Relaxed structures from a DFT study of interstitial As in GaAs (F-43m)

They can include metastable forms and reference structures, such as a clean host or a free molecule. Learned potentials proposed many of the starting structures, and made any amorphous part.

A periodic cell (As129Ga128, charge -1), relaxed in HSE06:
257
Lattice="-11.3671 11.3671 11.3671 11.3671 -11.3671 11.3671 11.3671 11.3671 -11.3671" pbc="T T T"
As 12.786 9.942 -9.94
Ga 8.524 11.367 -8.521
As 9.944 9.943 -7.104
Ga 5.675 5.677 -5.677
Ga 8.52 8.518 -5.691
Ga 14.21 8.519 -5.686
Ga 11.366 11.365 -5.685
As 4.263 7.108 -4.251
As 9.943 7.097 -4.276
As 15.635 7.093 -4.276
As 7.097 9.94 -4.277
As 12.789 9.942 -4.269
As 7.095 15.635 -4.273
As 7.105 4.265 -4.244
Ga 14.215 5.628 -2.897
Ga 11.363 8.514 -2.862
Ga 8.518 11.359 -2.864
Ga 5.65 14.211 -2.88
Ga 2.846 5.737 -2.778
Ga 8.529 5.688 -2.84
Ga 5.688 8.527 -2.837
Ga 2.844 11.366 -2.835
Ga 2.844 17.055 -2.842
Ga 5.765 2.853 -2.734
As 12.777 7.023 -1.509
As 7.051 12.776 -1.489
As 1.424 1.418 -1.411
As 7.158 1.409 -1.353
As 18.45 1.418 -1.383
As 4.273 4.281 -1.39
As 9.946 4.262 -1.416
As 15.636 4.251 -1.434
As 1.417 7.138 -1.374
As 7.108 7.107 -1.414
As 4.268 9.947 -1.412
As 9.937 9.937 -1.449
As 1.42 12.787 -1.417
As 4.262 15.629 -1.426
As 1.431 18.39 -1.333
Ga 14.225 8.394 -0.124
Ga 8.443 14.22 -0.109
Ga 5.69 -0.008 0.022
Ga 17.032 -0.002 0.023
Ga 2.843 2.845 0.006
Ga 8.558 2.844 0.038
Ga 14.207 2.844 -0.004
Ga 19.892 2.84 0.016
Ga -0.004 5.694 0.023
Ga 5.689 5.697 0.021
Ga 11.365 5.688 0.001
Ga 17.057 5.67 -0.004
Ga 2.847 8.547 0.028
Ga 8.532 8.53 0.002
Ga -0.005 11.369 0.003
Ga 5.7 11.362 0.006
Ga 11.354 11.353 -0.018
Ga 2.847 14.204 0
Ga 2.845 19.881 0.021
Ga -0.002 22.728 0.003
Ga -0.006 16.995 0.055
As 12.805 9.782 1.231
As 9.851 12.839 1.28
As 7.112 -1.427 1.435
As 18.464 -1.422 1.434
As -1.418 1.417 1.427
As 4.264 1.422 1.428
As 9.969 1.417 1.442
As 15.616 1.424 1.432
As 1.424 4.267 1.43
As 7.114 4.268 1.432
As 12.79 4.266 1.418
As 18.471 4.258 1.428
As -1.428 7.113 1.433
As 4.273 7.121 1.439
As 9.956 7.12 1.431
As 15.641 7.087 1.402
As 1.417 9.959 1.435
As 7.138 9.961 1.438
As 4.272 12.785 1.418
As -1.427 18.46 1.434
As 4.265 18.464 1.435
As 1.426 15.592 1.455
Ga 5.689 -2.849 2.849
Ga 17.048 -2.845 2.847
Ga 2.842 -0.002 2.843
Ga 8.533 -0.002 2.849
Ga 14.2 -0.002 2.842
Ga 0.001 2.844 2.845
Ga 5.687 2.845 2.844
Ga 11.378 2.848 2.849
Ga 17.043 2.846 2.848
Ga -2.85 5.689 2.848
Ga 2.847 5.692 2.846
Ga 8.533 5.695 2.843
Ga 14.208 5.693 2.835
Ga 5.709 8.536 2.847
Ga 11.393 8.561 2.842
Ga 2.851 11.369 2.842
Ga 8.596 11.399 2.841
Ga 5.698 14.207 2.834
Ga -0.002 19.886 2.845
Ga -0.007 8.535 2.851
Ga -0.008 14.185 2.858
Ga 2.847 17.038 2.852
As 12.788 -4.25 4.263
As 4.264 -1.424 4.262
As 9.954 -1.424 4.264
As 15.622 -1.424 4.261
As 1.421 1.42 4.263
As 7.108 1.422 4.262
As 12.788 1.42 4.263
As 18.468 1.422 4.263
As -1.423 4.265 4.261
As 4.265 4.265 4.264
As 9.953 4.27 4.263
As 15.623 4.27 4.263
As 1.421 7.112 4.263
As 7.118 7.11 4.272
As 12.788 7.109 4.263
As -1.436 9.953 4.264
As 4.277 9.953 4.261
As 10.016 10.002 4.321
As 1.421 12.77 4.263
As 7.119 12.784 4.253
As -1.433 15.618 4.263
As 4.274 15.618 4.262
As 1.421 18.463 4.263
Ga 11.364 -5.663 5.683
Ga 8.528 -2.845 5.678
Ga 14.21 -2.841 5.693
Ga 5.684 0 5.679
Ga 11.375 -0.002 5.683
Ga 17.043 -0.002 5.676
Ga -2.846 2.845 5.682
Ga 2.841 2.844 5.68
Ga 8.533 2.846 5.677
Ga 14.198 2.848 5.676
Ga -0.005 5.692 5.679
Ga 5.692 5.689 5.677
Ga 11.367 5.693 5.691
Ga -2.868 8.536 5.678
Ga 2.849 8.535 5.675
Ga 8.561 8.542 5.667
Ga -0.009 11.369 5.683
Ga 5.704 11.365 5.687
Ga -2.857 14.206 5.692
Ga 2.85 14.185 5.667
Ga -0.005 17.038 5.674
Ga 11.342 11.308 6.017
As 9.942 -4.256 7.11
As 7.111 -1.422 7.091
As 12.789 -1.422 7.112
As -1.423 1.422 7.097
As 4.259 1.418 7.098
As 9.959 1.424 7.093
As 15.607 1.417 7.083
As 1.417 4.267 7.095
As 7.105 4.258 7.097
As 12.786 4.266 7.107
As -1.431 7.121 7.086
As 4.269 7.113 7.092
As 9.934 7.087 7.123
As 7.113 9.936 7.108
As -4.296 9.961 7.088
As 1.424 9.959 7.091
As -1.431 12.785 7.107
As 4.274 12.782 7.101
As 1.415 15.592 7.07
As 12.758 -7.003 7.197
As -7.01 12.839 7.245
As 9.87 12.823 7.201
As 12.771 9.782 7.294
Ga 8.529 -5.686 8.531
Ga 5.693 -2.848 8.507
Ga 11.369 -2.841 8.534
Ga 2.843 -0.006 8.522
Ga 8.544 -0.002 8.503
Ga -0.002 2.845 8.519
Ga 5.684 2.84 8.509
Ga 11.368 2.844 8.53
Ga -2.847 5.697 8.504
Ga 2.845 5.694 8.502
Ga 8.519 5.67 8.529
Ga -5.691 8.53 8.523
Ga -0.006 8.548 8.498
Ga 5.688 8.526 8.524
Ga -8.512 11.352 8.544
Ga -2.859 11.362 8.519
Ga 2.846 11.369 8.522
Ga -0.006 14.204 8.525
Ga 5.696 14.2 8.523
Ga 11.365 -8.511 8.56
Ga 11.351 8.394 8.649
Ga 8.484 11.354 8.577
As 7.105 -4.266 9.943
As 4.271 -1.442 9.922
As 9.945 -1.42 9.946
As 1.417 1.418 9.937
As 7.126 1.418 9.908
As -1.431 4.281 9.916
As 4.266 4.275 9.917
As -4.267 7.107 9.939
As 1.424 7.139 9.899
As 7.104 7.101 9.949
As -1.427 9.948 9.937
As 4.264 9.947 9.946
As 1.421 12.787 9.942
As 9.942 -7.092 9.975
As 9.94 4.251 9.959
As -7.096 9.937 9.975
As 9.937 9.925 9.971
Ga 5.725 -0.013 11.316
Ga 2.844 2.856 11.332
Ga -0.004 5.737 11.304
Ga 8.521 -2.841 11.368
Ga 8.513 2.833 11.37
Ga -5.687 5.688 11.365
Ga 5.679 5.681 11.361
Ga -2.846 8.527 11.362
Ga 2.84 8.526 11.358
Ga 8.516 8.519 11.385
Ga -0.002 11.366 11.36
As 4.339 1.456 12.691
As 1.45 4.364 12.696
As 7.095 -1.431 12.784
As 9.935 1.415 12.791
As -4.264 4.265 12.769
As 7.091 4.26 12.792
As -1.421 7.108 12.776
As 4.267 7.111 12.783
As 1.419 9.945 12.78
Ga 2.867 -0.059 13.875
Ga -0.06 2.988 13.992
Ga 5.648 -2.825 14.225
Ga 8.504 -0.002 14.206
Ga 5.675 2.838 14.225
Ga -2.834 5.677 14.202
Ga 2.845 5.704 14.21
Ga 8.515 5.675 14.212
Ga -0.001 8.527 14.2
As 0.798 0.892 14.617
As 7.091 -4.258 15.62
As 4.193 -1.365 15.571
As 7.089 1.417 15.639
As -1.399 4.265 15.616
As 4.24 4.264 15.644
As -4.255 7.096 15.625
As 7.096 7.096 15.634
As 2.044 0.891 16.641
Ga 5.676 -5.672 17.05
Ga 2.815 -2.806 17.05
Ga -2.834 2.838 17.035
Ga -5.673 5.675 17.047
Ga 5.613 0.031 17.051
Ga 2.9 2.987 17.267
As 4.253 -4.247 18.461
As -4.249 4.26 18.468

A periodic cell (As129Ga128, charge +1), relaxed in DD-r2SCAN (8.6% exact exchange):
257
Lattice="-11.3151 11.3151 11.3151 11.3151 -11.3151 11.3151 11.3151 11.3151 -11.3151" pbc="T T T"
Ga 11.289 8.515 -8.491
Ga 8.486 11.323 -8.488
As 7.08 7.088 -7.069
As 12.682 7.113 -7.064
As 9.891 9.919 -7.067
As 7.072 12.72 -7.067
Ga 11.295 5.667 -5.654
Ga 16.968 5.656 -5.655
Ga 8.487 8.499 -5.653
Ga 8.484 14.131 -5.651
Ga 5.678 5.673 -5.648
As 7.081 4.257 -4.229
As 12.699 4.256 -4.23
As 4.242 7.072 -4.241
As 9.892 7.082 -4.235
As 7.066 9.904 -4.237
As 7.079 15.54 -4.227
Ga 5.678 2.837 -2.812
Ga 11.295 2.831 -2.819
Ga 16.968 2.83 -2.83
Ga 8.484 5.674 -2.812
Ga 14.146 5.654 -2.832
Ga 5.649 8.491 -2.829
Ga 11.329 8.476 -2.835
Ga 8.484 11.313 -2.829
Ga 5.646 14.14 -2.822
As 4.164 9.886 -1.465
As 7.08 1.417 -1.398
As 12.682 1.422 -1.373
As 4.242 4.245 -1.414
As 15.557 4.241 -1.414
As 9.892 4.25 -1.404
As 7.067 7.093 -1.393
As 12.744 7.072 -1.413
As 9.917 9.904 -1.421
As 7.053 12.705 -1.402
As 4.23 15.552 -1.411
As 1.415 18.382 -1.41
Ga 5.519 11.335 -0.078
Ga 5.681 0.002 0.028
Ga 11.289 -0.005 0.029
Ga 2.827 2.829 0.001
Ga 8.487 2.832 0.013
Ga 14.143 2.826 0.002
Ga 19.805 2.818 -0.01
Ga 5.649 5.657 0.005
Ga 11.329 5.651 -0.009
Ga 2.784 8.478 -0.008
Ga 8.528 8.491 0.005
Ga 8.458 14.106 0.034
Ga 2.768 14.161 -0.026
Ga 5.648 16.961 0.004
As 6.834 9.781 1.295
As 1.414 -1.412 1.411
As 7.08 -1.422 1.432
As 12.729 -1.418 1.418
As 18.395 -1.397 1.407
As 4.242 1.416 1.416
As 9.891 1.419 1.433
As 15.558 1.41 1.412
As 21.215 1.407 1.407
As 1.387 4.221 1.408
As 7.066 4.249 1.418
As 12.739 4.245 1.418
As 18.395 4.227 1.409
As 4.164 7.021 1.4
As 9.917 7.065 1.418
As 1.379 9.893 1.408
As 4.157 12.739 1.394
As 7.05 15.538 1.444
As 1.381 15.573 1.412
As 4.234 18.383 1.417
Ga 16.996 -2.801 2.831
Ga 2.828 -0.001 2.828
Ga 8.486 -0.002 2.838
Ga 14.143 -0.001 2.828
Ga -0.012 2.812 2.83
Ga 5.649 2.831 2.83
Ga 11.32 2.832 2.829
Ga 16.985 2.811 2.824
Ga -2.829 5.642 2.827
Ga 2.777 5.621 2.837
Ga 14.196 5.621 2.824
Ga 8.484 5.657 2.828
Ga 5.519 8.407 2.849
Ga 11.466 8.386 2.756
Ga -0.025 8.474 2.828
Ga -2.83 11.314 2.828
Ga 2.768 11.314 2.828
Ga -0.023 14.151 2.825
Ga 5.44 14.274 2.792
Ga -2.83 16.986 2.827
Ga 2.75 17.036 2.821
Ga 7.494 11.365 2.879
As 9.655 11.925 3.439
As 4.242 -1.417 4.24
As 9.9 -1.422 4.236
As 15.557 -1.413 4.245
As 1.415 1.412 4.245
As 7.072 1.419 4.235
As 12.73 1.416 4.241
As -1.423 4.226 4.247
As 4.233 4.246 4.242
As 15.587 4.218 4.249
As 9.904 4.251 4.239
As -4.234 7.058 4.248
As 1.377 7.051 4.246
As 7.053 7.084 4.219
As -1.426 9.892 4.248
As -4.235 12.733 4.247
As 1.38 12.734 4.249
As -1.426 15.566 4.245
As 12.806 7.024 4.252
As 10.224 9.75 4.334
As 4.157 9.879 4.253
As 4.123 15.652 4.265
As 6.606 12.913 4.427
Ga 8.49 -2.839 5.647
Ga 5.67 -0.005 5.64
Ga 11.303 0.001 5.641
Ga 8.484 2.834 5.645
Ga 11.321 5.663 5.648
Ga 8.458 8.52 5.62
Ga 8.486 14.084 5.598
Ga 2.827 -2.827 5.655
Ga 14.142 -2.828 5.658
Ga 0.005 0 5.662
Ga 16.964 0.001 5.66
Ga 2.828 2.826 5.659
Ga 14.143 2.83 5.655
Ga -5.638 5.64 5.665
Ga -0.021 5.638 5.668
Ga 5.646 5.664 5.654
Ga -2.829 8.472 5.669
Ga 2.768 8.459 5.675
Ga -5.636 11.314 5.668
Ga -0.023 11.311 5.665
Ga -2.83 14.152 5.666
Ga 2.778 14.154 5.669
Ga 5.44 11.277 5.788
As 12.702 -1.421 7.05
As 4.272 1.42 7.047
As 9.905 7.111 7.038
As 9.918 12.694 7.045
As 7.077 15.53 7.044
As 9.896 -4.263 7.056
As 4.242 -4.243 7.071
As 1.424 -1.411 7.074
As 7.079 -1.421 7.056
As -1.411 1.409 7.081
As 9.892 1.417 7.056
As 15.548 1.413 7.075
As 1.411 4.239 7.077
As 12.726 4.248 7.068
As 7.079 4.259 7.054
As -7.044 7.053 7.083
As -1.425 7.051 7.092
As 4.23 7.075 7.067
As -4.234 9.893 7.084
As 1.381 9.898 7.087
As 7.05 9.93 7.052
As -7.035 12.733 7.091
As -1.426 12.73 7.081
As 4.123 12.751 7.166
Ga 8.479 -5.678 8.467
Ga 14.141 -5.66 8.484
Ga 5.675 -2.837 8.472
Ga 11.3 -2.84 8.472
Ga 2.881 -0.005 8.45
Ga 8.486 -0.002 8.471
Ga 14.092 0.008 8.451
Ga 0.006 2.818 8.492
Ga 5.677 2.836 8.469
Ga 11.294 2.839 8.468
Ga -2.828 5.632 8.513
Ga 2.827 5.655 8.487
Ga 8.487 5.684 8.461
Ga 14.142 5.658 8.484
Ga -5.641 8.476 8.499
Ga -0.02 8.479 8.497
Ga 5.648 8.49 8.475
Ga 11.326 8.487 8.496
Ga -8.412 11.326 8.545
Ga -2.83 11.313 8.5
Ga 2.75 11.306 8.55
Ga 8.489 11.318 8.481
As 9.896 -7.088 9.882
As 7.079 -4.258 9.887
As 12.707 -4.256 9.888
As 4.276 -1.417 9.883
As 9.891 -1.423 9.887
As 1.49 1.423 9.854
As 7.081 1.419 9.887
As 12.692 1.417 9.88
As -1.41 4.209 9.94
As 4.271 4.254 9.882
As 9.89 4.262 9.88
As -4.24 7.055 9.918
As 1.415 7.076 9.896
As 7.075 7.089 9.884
As -7.029 9.892 9.938
As -1.423 9.895 9.916
As 4.234 9.903 9.897
As 9.903 9.904 9.892
As -9.893 12.729 9.895
As 7.068 12.726 9.89
Ga 0.151 -0.074 11.215
Ga 5.675 -5.672 11.307
Ga 11.3 -5.673 11.305
Ga 2.889 -2.852 11.292
Ga 8.485 -2.84 11.305
Ga 5.679 -0.001 11.305
Ga 11.29 -0.001 11.303
Ga 2.88 2.837 11.301
Ga 8.486 2.84 11.301
Ga 0.011 5.666 11.317
Ga 5.674 5.67 11.305
Ga 11.296 5.667 11.308
Ga -8.484 8.488 11.316
Ga -2.831 8.478 11.327
Ga 2.831 8.487 11.317
Ga 8.484 8.498 11.308
Ga -11.309 11.316 11.308
Ga 5.653 11.316 11.308
As -1.091 1.505 12.579
As 4.276 -4.261 12.727
As 9.891 -4.258 12.722
As 1.506 -1.431 12.713
As 7.081 -1.42 12.724
As 4.276 1.42 12.722
As 9.889 1.418 12.721
As 1.537 4.338 12.694
As 7.081 4.255 12.722
As -1.412 7.063 12.733
As 4.286 7.109 12.722
As 9.892 7.086 12.724
Ga 5.679 -2.839 14.143
Ga 5.679 2.839 14.143
Ga 0.189 2.949 14.125
Ga -2.826 5.652 14.148
Ga -5.662 8.479 14.145
Ga 0.006 8.479 14.146
Ga 2.887 0.008 14.152
Ga 2.903 5.716 14.155
As -1.397 4.216 15.523
As 4.276 -1.422 15.564
As 1.496 1.43 15.574
As 4.28 4.262 15.562
As -4.247 7.061 15.555
As 1.422 7.066 15.558
Ga 2.88 -2.844 16.982
Ga 2.89 2.845 16.989
Ga 0.002 5.64 16.963
Ga 0.189 -0.02 17.094
As 1.425 4.234 18.378
As 1.537 -1.451 18.483
Ga 0.002 2.819 19.784

A periodic cell (As129Ga128, net moment 1 μB), relaxed in DD-r2SCAN (8.6% exact exchange):
257
Lattice="-11.3151 11.3151 11.3151 11.3151 -11.3151 11.3151 11.3151 11.3151 -11.3151" pbc="T T T"
Ga 11.315 8.485 -8.483
As 12.73 7.073 -7.069
As 9.885 9.884 -7.073
Ga 5.657 5.654 -5.655
Ga 11.316 5.657 -5.658
Ga 16.968 5.659 -5.661
Ga 8.477 8.476 -5.658
Ga 14.139 8.486 -5.651
Ga 8.473 14.138 -5.652
Ga 11.284 11.289 -5.648
As 7.071 4.242 -4.239
As 4.244 7.071 -4.243
As 9.896 7.066 -4.244
As 15.556 7.071 -4.243
As 7.072 9.9 -4.248
As 12.717 9.888 -4.232
As 9.888 12.724 -4.238
Ga 5.66 2.83 -2.821
Ga 8.487 5.655 -2.828
Ga 14.143 5.656 -2.828
Ga 5.66 8.489 -2.836
Ga 11.305 8.475 -2.824
Ga 8.479 11.31 -2.823
Ga 5.656 14.149 -2.828
Ga 2.83 16.976 -2.825
As 4.254 9.976 -1.489
As 1.418 1.421 -1.404
As 7.079 1.415 -1.412
As 9.925 4.243 -1.435
As 15.556 4.24 -1.417
As 4.24 4.254 -1.416
As 7.074 7.073 -1.416
As 12.728 7.067 -1.41
As 9.898 9.898 -1.411
As 1.419 12.736 -1.417
As 7.072 12.735 -1.414
As 4.243 15.561 -1.411
As 1.424 18.392 -1.404
Ga 2.778 8.622 -0.135
Ga 0.002 0.002 0.003
Ga 5.663 0.009 0.011
Ga 8.527 2.826 -0.026
Ga 14.143 2.826 -0.002
Ga 19.793 2.828 -0.005
Ga 2.829 2.853 0.004
Ga 5.63 5.687 0.002
Ga 11.316 5.655 0.001
Ga 16.968 5.653 -0.001
Ga 8.485 8.485 0.002
Ga 14.139 8.455 0.031
Ga 5.66 11.322 -0.002
Ga 11.305 11.311 0.012
Ga 2.832 14.145 0.003
Ga 8.477 14.144 0.011
Ga 0.03 16.977 0.031
As 4.168 7.242 1.245
As 1.415 -1.412 1.42
As 18.383 -1.416 1.416
As 4.23 1.423 1.43
As 9.92 1.401 1.404
As 15.558 1.41 1.411
As 21.204 1.41 1.41
As 1.324 4.242 1.353
As 7.108 4.233 1.375
As 12.731 4.24 1.414
As 18.383 4.24 1.412
As 9.901 7.07 1.417
As 15.56 7.055 1.432
As 1.389 9.93 1.398
As 7.074 9.903 1.414
As 12.728 9.897 1.419
As 4.244 12.729 1.416
As 9.896 12.731 1.421
As 1.432 15.556 1.434
As 7.066 15.559 1.421
As -1.412 18.388 1.418
Ga 2.57 5.882 2.604
Ga 5.661 -2.825 2.829
Ga 8.565 -0.068 2.821
Ga 2.827 -0.006 2.845
Ga 14.145 -0.003 2.826
Ga 19.795 -0.004 2.829
Ga 5.797 2.701 2.796
Ga -0.035 2.835 2.829
Ga 11.317 2.824 2.824
Ga 16.97 2.826 2.826
Ga 8.489 5.654 2.833
Ga 14.14 5.651 2.835
Ga -0.057 8.538 2.813
Ga 5.63 8.485 2.8
Ga 11.316 8.486 2.832
Ga 2.82 11.318 2.821
Ga 8.487 11.315 2.832
Ga 0 14.146 2.834
Ga 5.657 14.141 2.833
Ga -2.829 16.972 2.83
Ga 2.838 16.975 2.84
As 4.682 5.173 3.315
As 9.949 -1.46 4.248
As 15.558 -1.417 4.241
As 1.36 1.384 4.235
As 12.733 1.415 4.238
As 18.384 1.412 4.24
As -1.441 4.244 4.242
As 9.909 4.242 4.245
As 15.561 4.248 4.239
As -4.248 7.075 4.246
As 1.324 7.134 4.244
As 12.731 7.073 4.247
As -1.446 9.932 4.247
As 4.24 9.902 4.233
As 9.925 9.922 4.243
As 1.413 12.729 4.245
As 7.071 12.725 4.245
As -1.416 15.559 4.246
As 4.246 15.556 4.245
As 4.245 -1.416 4.252
As 7.179 1.311 4.253
As 7.108 7.112 4.254
As 4.732 3.505 4.98
Ga 14.142 2.844 5.643
Ga 2.829 8.483 5.633
Ga 8.486 -2.835 5.652
Ga 14.148 -2.831 5.657
Ga 5.655 -0.01 5.68
Ga 11.327 -0.004 5.654
Ga 16.971 -0.001 5.653
Ga 8.515 2.819 5.668
Ga -5.66 5.661 5.66
Ga -0.035 5.657 5.652
Ga 11.317 5.662 5.663
Ga -2.837 8.492 5.659
Ga 8.527 8.513 5.661
Ga -5.662 11.319 5.661
Ga 0 11.315 5.66
Ga 5.66 11.308 5.657
Ga -2.829 14.144 5.661
Ga 2.833 14.141 5.654
Ga 8.486 14.141 5.657
Ga 2.668 2.672 5.814
Ga 5.797 5.691 5.785
As 15.563 1.443 7.043
As 12.728 -7.073 7.073
As 9.891 -4.249 7.061
As 7.077 -1.426 7.079
As 12.734 -1.412 7.066
As 9.92 1.406 7.081
As -4.246 4.246 7.074
As 12.733 4.248 7.072
As 1.36 4.252 7.102
As -7.072 7.076 7.076
As -1.426 7.077 7.077
As 4.23 7.056 7.064
As 9.92 7.083 7.086
As -4.248 9.903 7.074
As 1.418 9.891 7.066
As 7.079 9.899 7.071
As -7.071 12.734 7.079
As -1.414 12.728 7.074
As 4.244 12.723 7.067
As 1.423 15.558 7.064
As 7.06 15.554 7.061
As 4.207 1.303 7.184
As 7.179 4.233 7.175
Ga 14.141 0.047 8.44
Ga 11.315 -8.488 8.487
Ga 8.466 -5.659 8.467
Ga 14.135 -5.65 8.484
Ga 5.657 -2.838 8.49
Ga 11.296 -2.821 8.463
Ga 8.487 0 8.487
Ga -0.031 2.82 8.513
Ga 5.655 2.807 8.496
Ga 11.327 2.833 8.491
Ga 2.827 5.641 8.492
Ga -2.835 5.657 8.491
Ga -5.659 8.491 8.492
Ga 0.002 8.483 8.484
Ga 5.663 8.476 8.477
Ga 11.329 8.494 8.494
Ga -8.482 11.322 8.495
Ga -2.829 11.312 8.487
Ga 2.833 11.307 8.48
Ga 8.486 11.315 8.49
Ga 0.015 14.14 8.473
Ga 5.653 14.14 8.483
Ga 2.81 -0.088 8.575
Ga 8.565 5.665 8.554
As 9.87 -7.076 9.87
As 7.068 -4.25 9.899
As 12.704 -4.226 9.872
As 9.896 -1.411 9.898
As 1.402 1.403 9.914
As 7.077 1.408 9.912
As -1.43 4.244 9.917
As 4.245 4.234 9.902
As 9.949 4.238 9.947
As -4.247 7.071 9.903
As 1.415 7.066 9.898
As 7.082 7.072 9.904
As -7.067 9.909 9.911
As -1.411 9.897 9.899
As 4.248 9.891 9.893
As 9.904 9.903 9.904
As 1.423 12.723 9.892
As 7.067 12.727 9.899
As 4.251 -1.467 9.953
Ga 11.258 -5.641 11.264
Ga 8.472 -2.821 11.307
Ga 5.657 -0.004 11.325
Ga 11.296 0.024 11.308
Ga 2.824 2.822 11.316
Ga 8.486 2.835 11.321
Ga -5.659 5.659 11.32
Ga 0 5.655 11.316
Ga 5.661 5.658 11.311
Ga -8.481 8.492 11.322
Ga -2.827 8.482 11.311
Ga 2.835 8.479 11.31
Ga 8.488 8.49 11.32
Ga 0.014 11.307 11.308
Ga 5.656 11.31 11.311
As 9.88 -4.233 12.719
As 7.068 -1.413 12.736
As 4.241 1.414 12.731
As 9.891 1.426 12.735
As 1.415 4.241 12.729
As 7.069 4.246 12.73
As -7.07 7.075 12.735
As -1.412 7.068 12.729
As 4.245 7.067 12.726
As -4.233 9.897 12.729
As 1.424 9.891 12.725
Ga 8.472 -5.65 14.137
Ga 5.653 -2.827 14.149
Ga 2.828 0 14.145
Ga 8.466 0.02 14.146
Ga 0.001 2.829 14.145
Ga 5.653 2.832 14.143
Ga 2.838 5.647 14.142
Ga -2.829 5.657 14.144
Ga 0.03 8.456 14.14
Ga 5.656 8.482 14.143
As 4.241 -1.412 15.562
As 1.423 1.423 15.559
As 7.06 1.426 15.563
As -1.416 4.241 15.558
As 4.246 4.241 15.561
As -4.246 7.072 15.555
As 1.432 7.053 15.561
As 7.066 7.066 15.558
Ga 2.828 -2.826 16.976
Ga 0.015 0.014 16.976
Ga 2.833 2.833 16.976
Ga 0 5.652 16.971
As 1.423 -1.406 18.394
As -1.414 1.413 18.389
